Relaxed structures from a DFT study of In on Ni's site in Ni (Fm-3m)

They can include metastable forms and reference structures, such as a clean host or a free molecule. Learned potentials proposed many of the starting structures, and made any amorphous part.

A periodic cell (InNi107, net moment 72.3 μB), relaxed in RPBE:
108
Lattice="0 -10.6589 0 -10.6589 0 0 0 0 -10.6589" pbc="T T T"
Ni -7.112 -8.883 -8.887
Ni -3.555 -8.882 -8.887
In -0.006 -8.883 -8.89
Ni -5.333 -7.105 -8.887
Ni -8.825 -7.043 -8.887
Ni -1.844 -7.042 -8.887
Ni -7.086 -5.306 -8.887
Ni -3.581 -5.305 -8.888
Ni -0.004 -5.331 -8.888
Ni -8.885 -3.553 -8.888
Ni -5.334 -3.553 -8.888
Ni -1.783 -3.554 -8.888
Ni -7.086 -1.8 -8.888
Ni -3.581 -1.801 -8.888
Ni -0.004 -1.775 -8.888
Ni -8.825 -0.063 -8.888
Ni -1.843 -0.065 -8.887
Ni -5.332 -0.002 -8.888
Ni -8.824 -8.884 -7.05
Ni -5.332 -8.882 -7.11
Ni -7.096 -7.097 -7.103
Ni -3.57 -7.097 -7.102
Ni -8.877 -5.316 -7.103
Ni -5.334 -5.325 -7.105
Ni -1.79 -5.316 -7.102
Ni -7.106 -3.553 -7.105
Ni -3.562 -3.554 -7.105
Ni -0.004 -3.553 -7.11
Ni -8.877 -1.79 -7.103
Ni -5.333 -1.781 -7.105
Ni -1.79 -1.79 -7.103
Ni -7.097 -0.009 -7.102
Ni -3.569 -0.01 -7.102
Ni -1.844 -8.883 -7.048
Ni -0.005 -7.043 -7.05
Ni -0.004 -0.063 -7.05
Ni -7.086 -8.883 -5.311
Ni -3.581 -8.883 -5.311
Ni -0.004 -8.883 -5.336
Ni -8.878 -7.096 -5.322
Ni -5.334 -7.1 -5.331
Ni -1.79 -7.096 -5.322
Ni -7.106 -5.326 -5.331
Ni -3.561 -5.325 -5.331
Ni -0.004 -5.305 -5.311
Ni -8.879 -3.552 -5.331
Ni -5.334 -3.553 -5.332
Ni -1.788 -3.554 -5.33
Ni -7.106 -1.78 -5.331
Ni -3.562 -1.781 -5.33
Ni -0.003 -1.802 -5.311
Ni -8.876 -0.009 -5.322
Ni -5.333 -0.007 -5.331
Ni -1.79 -0.009 -5.321
Ni -8.884 -8.882 -3.559
Ni -5.334 -8.883 -3.559
Ni -1.782 -8.882 -3.559
Ni -7.106 -7.099 -3.559
Ni -3.562 -7.099 -3.559
Ni -0.003 -7.104 -3.559
Ni -8.879 -5.325 -3.559
Ni -5.334 -5.326 -3.559
Ni -1.788 -5.325 -3.559
Ni -7.106 -3.553 -3.559
Ni -3.561 -3.553 -3.559
Ni -0.004 -3.553 -3.559
Ni -8.879 -1.781 -3.559
Ni -5.334 -1.78 -3.559
Ni -1.787 -1.781 -3.559
Ni -7.105 -0.007 -3.559
Ni -3.561 -0.007 -3.559
Ni -0.004 -0.002 -3.559
Ni -7.086 -8.882 -1.806
Ni -3.581 -8.882 -1.807
Ni -0.004 -8.882 -1.78
Ni -8.876 -7.097 -1.795
Ni -5.333 -7.099 -1.786
Ni -1.79 -7.097 -1.796
Ni -7.106 -5.326 -1.786
Ni -3.561 -5.326 -1.787
Ni -0.004 -5.305 -1.807
Ni -8.879 -3.554 -1.787
Ni -5.334 -3.553 -1.786
Ni -1.787 -3.553 -1.787
Ni -7.106 -1.78 -1.787
Ni -3.561 -1.781 -1.787
Ni -0.003 -1.8 -1.806
Ni -8.877 -0.01 -1.795
Ni -5.333 -0.007 -1.787
Ni -1.789 -0.01 -1.795
Ni -8.824 -8.881 -0.068
Ni -1.843 -8.882 -0.071
Ni -0.003 -7.043 -0.069
Ni -0.003 -0.064 -0.069
Ni -5.333 -8.882 -0.007
Ni -7.097 -7.097 -0.015
Ni -3.57 -7.097 -0.015
Ni -8.877 -5.317 -0.015
Ni -5.334 -5.326 -0.013
Ni -1.79 -5.316 -0.016
Ni -7.105 -3.554 -0.013
Ni -3.562 -3.553 -0.013
Ni -0.004 -3.554 -0.008
Ni -8.877 -1.79 -0.015
Ni -5.333 -1.781 -0.013
Ni -1.79 -1.79 -0.016
Ni -7.097 -0.01 -0.015
Ni -3.57 -0.009 -0.016

A periodic cell (InNi107, net moment 68.6 μB), relaxed in RPBE:
108
Lattice="0 -10.6589 0 -10.6589 0 0 0 0 -10.6589" pbc="T T T"
Ni -7.106 -8.882 -8.882
Ni -3.553 -8.882 -8.882
In 0 -8.882 -8.882
Ni -5.329 -7.104 -8.882
Ni -8.821 -7.044 -8.882
Ni -1.838 -7.044 -8.882
Ni -7.083 -5.306 -8.882
Ni -3.576 -5.306 -8.882
Ni 0 -5.33 -8.882
Ni -8.88 -3.553 -8.882
Ni -5.329 -3.553 -8.882
Ni -1.779 -3.553 -8.882
Ni -7.083 -1.799 -8.882
Ni -3.576 -1.799 -8.882
Ni 0 -1.776 -8.882
Ni -8.821 -0.062 -8.882
Ni -1.838 -0.062 -8.882
Ni -5.329 -0.002 -8.882
Ni -5.329 -8.882 -7.104
Ni -7.093 -7.097 -7.097
Ni -3.566 -7.097 -7.097
Ni -8.874 -5.317 -7.097
Ni -5.329 -5.325 -7.099
Ni -1.785 -5.317 -7.097
Ni -7.102 -3.553 -7.099
Ni -3.557 -3.553 -7.099
Ni 0 -3.553 -7.104
Ni -8.874 -1.789 -7.097
Ni -5.329 -1.781 -7.099
Ni -1.785 -1.789 -7.097
Ni -7.093 -0.009 -7.097
Ni -3.566 -0.009 -7.097
Ni -8.821 -8.882 -7.044
Ni -1.838 -8.882 -7.044
Ni 0 -7.044 -7.044
Ni 0 -0.062 -7.044
Ni -7.083 -8.882 -5.306
Ni -3.576 -8.882 -5.306
Ni 0 -8.882 -5.33
Ni -8.874 -7.097 -5.317
Ni -5.329 -7.099 -5.325
Ni -1.785 -7.097 -5.317
Ni -7.102 -5.326 -5.326
Ni -3.557 -5.326 -5.326
Ni 0 -5.306 -5.306
Ni -8.876 -3.553 -5.325
Ni -5.329 -3.553 -5.326
Ni -1.783 -3.553 -5.325
Ni -7.102 -1.78 -5.326
Ni -3.557 -1.78 -5.326
Ni 0 -1.799 -5.306
Ni -8.874 -0.009 -5.317
Ni -5.329 -0.007 -5.325
Ni -1.785 -0.009 -5.317
Ni -8.88 -8.882 -3.553
Ni -5.329 -8.882 -3.553
Ni -1.779 -8.882 -3.553
Ni -7.102 -7.099 -3.553
Ni -3.557 -7.099 -3.553
Ni 0 -7.104 -3.553
Ni -8.876 -5.325 -3.553
Ni -5.329 -5.326 -3.553
Ni -1.783 -5.325 -3.553
Ni -7.102 -3.553 -3.553
Ni -3.557 -3.553 -3.553
Ni 0 -3.553 -3.553
Ni -8.876 -1.781 -3.553
Ni -5.329 -1.78 -3.553
Ni -1.783 -1.781 -3.553
Ni -7.102 -0.007 -3.553
Ni -3.557 -0.007 -3.553
Ni 0 -0.002 -3.553
Ni -7.083 -8.882 -1.799
Ni -3.576 -8.882 -1.799
Ni 0 -8.882 -1.776
Ni -8.874 -7.097 -1.789
Ni -5.329 -7.099 -1.781
Ni -1.785 -7.097 -1.789
Ni -7.102 -5.326 -1.78
Ni -3.557 -5.326 -1.78
Ni 0 -5.306 -1.799
Ni -8.876 -3.553 -1.781
Ni -5.329 -3.553 -1.78
Ni -1.783 -3.553 -1.781
Ni -7.102 -1.78 -1.78
Ni -3.557 -1.78 -1.78
Ni 0 -1.799 -1.799
Ni -8.874 -0.009 -1.789
Ni -5.329 -0.007 -1.781
Ni -1.785 -0.009 -1.789
Ni -8.821 -8.882 -0.062
Ni -1.838 -8.882 -0.062
Ni 0 -7.044 -0.062
Ni 0 -0.062 -0.062
Ni -5.329 -8.882 -0.002
Ni -7.093 -7.097 -0.009
Ni -3.566 -7.097 -0.009
Ni -8.874 -5.317 -0.009
Ni -5.329 -5.325 -0.007
Ni -1.785 -5.317 -0.009
Ni -7.102 -3.553 -0.007
Ni -3.557 -3.553 -0.007
Ni 0 -3.553 -0.002
Ni -8.874 -1.789 -0.009
Ni -5.329 -1.781 -0.007
Ni -1.785 -1.789 -0.009
Ni -7.093 -0.009 -0.009
Ni -3.566 -0.009 -0.009

A periodic cell (InNi107, net moment 65 μB), relaxed in PBEsol:
108
Lattice="0 -10.388 0 -10.388 0 0 0 0 -10.388" pbc="T T T"
Ni -6.925 -8.657 -8.657
Ni -3.463 -8.657 -8.657
In 0 -8.657 -8.657
Ni -8.597 -6.866 -8.657
Ni -5.194 -6.923 -8.657
Ni -1.791 -6.866 -8.657
Ni -6.903 -5.172 -8.657
Ni -3.485 -5.172 -8.657
Ni 0 -5.194 -8.657
Ni -8.655 -3.463 -8.657
Ni -5.194 -3.463 -8.657
Ni -1.733 -3.463 -8.657
Ni -6.903 -1.753 -8.657
Ni -3.485 -1.753 -8.657
Ni 0 -1.731 -8.657
Ni -8.597 -0.059 -8.657
Ni -1.791 -0.059 -8.657
Ni -5.194 -0.002 -8.657
Ni -8.597 -8.657 -6.866
Ni -5.194 -8.657 -6.923
Ni -1.791 -8.657 -6.866
Ni -6.913 -6.917 -6.917
Ni -3.475 -6.917 -6.917
Ni 0 -6.866 -6.866
Ni -8.648 -5.182 -6.917
Ni -5.194 -5.19 -6.919
Ni -1.74 -5.182 -6.917
Ni -6.921 -3.463 -6.919
Ni -3.467 -3.463 -6.919
Ni 0 -3.463 -6.923
Ni -8.648 -1.744 -6.917
Ni -5.194 -1.736 -6.919
Ni -1.74 -1.744 -6.917
Ni 0 -0.059 -6.866
Ni -6.913 -0.009 -6.917
Ni -3.475 -0.009 -6.917
Ni -6.903 -8.657 -5.172
Ni -3.485 -8.657 -5.172
Ni 0 -8.657 -5.194
Ni -8.648 -6.917 -5.182
Ni -5.194 -6.919 -5.19
Ni -1.74 -6.917 -5.182
Ni -6.921 -5.19 -5.19
Ni -3.467 -5.19 -5.19
Ni 0 -5.172 -5.172
Ni -8.65 -3.463 -5.19
Ni -5.194 -3.463 -5.19
Ni -1.738 -3.463 -5.19
Ni 0 -1.753 -5.172
Ni -6.921 -1.735 -5.19
Ni -3.467 -1.735 -5.19
Ni -8.648 -0.009 -5.182
Ni -5.194 -0.007 -5.19
Ni -1.74 -0.009 -5.182
Ni -8.655 -8.657 -3.463
Ni -5.194 -8.657 -3.463
Ni -1.733 -8.657 -3.463
Ni -6.921 -6.919 -3.463
Ni -3.467 -6.919 -3.463
Ni 0 -6.923 -3.463
Ni -8.65 -5.19 -3.463
Ni -5.194 -5.19 -3.463
Ni -1.738 -5.19 -3.463
Ni -6.922 -3.463 -3.463
Ni -3.466 -3.463 -3.463
Ni 0 -3.463 -3.463
Ni -8.65 -1.736 -3.463
Ni -5.194 -1.735 -3.463
Ni -1.738 -1.736 -3.463
Ni -6.921 -0.007 -3.463
Ni -3.467 -0.007 -3.463
Ni 0 -0.002 -3.463
Ni -6.903 -8.657 -1.753
Ni -3.485 -8.657 -1.753
Ni 0 -5.172 -1.753
Ni 0 -1.753 -1.753
Ni 0 -8.657 -1.731
Ni -8.648 -6.917 -1.744
Ni -5.194 -6.919 -1.736
Ni -1.74 -6.917 -1.744
Ni -6.921 -5.19 -1.735
Ni -3.467 -5.19 -1.735
Ni -8.65 -3.463 -1.736
Ni -5.194 -3.463 -1.735
Ni -1.738 -3.463 -1.736
Ni -6.921 -1.735 -1.735
Ni -3.467 -1.735 -1.735
Ni -8.648 -0.009 -1.744
Ni -5.194 -0.007 -1.736
Ni -1.74 -0.009 -1.744
Ni -8.597 -8.657 -0.059
Ni -1.791 -8.657 -0.059
Ni 0 -6.866 -0.059
Ni 0 -0.059 -0.059
Ni -5.194 -8.657 -0.002
Ni -6.913 -6.917 -0.009
Ni -3.475 -6.917 -0.009
Ni -8.648 -5.182 -0.009
Ni -5.194 -5.19 -0.007
Ni -1.74 -5.182 -0.009
Ni -6.921 -3.463 -0.007
Ni -3.467 -3.463 -0.007
Ni 0 -3.463 -0.002
Ni -8.648 -1.744 -0.009
Ni -5.194 -1.736 -0.007
Ni -1.74 -1.744 -0.009
Ni -6.913 -0.009 -0.009
Ni -3.475 -0.009 -0.009
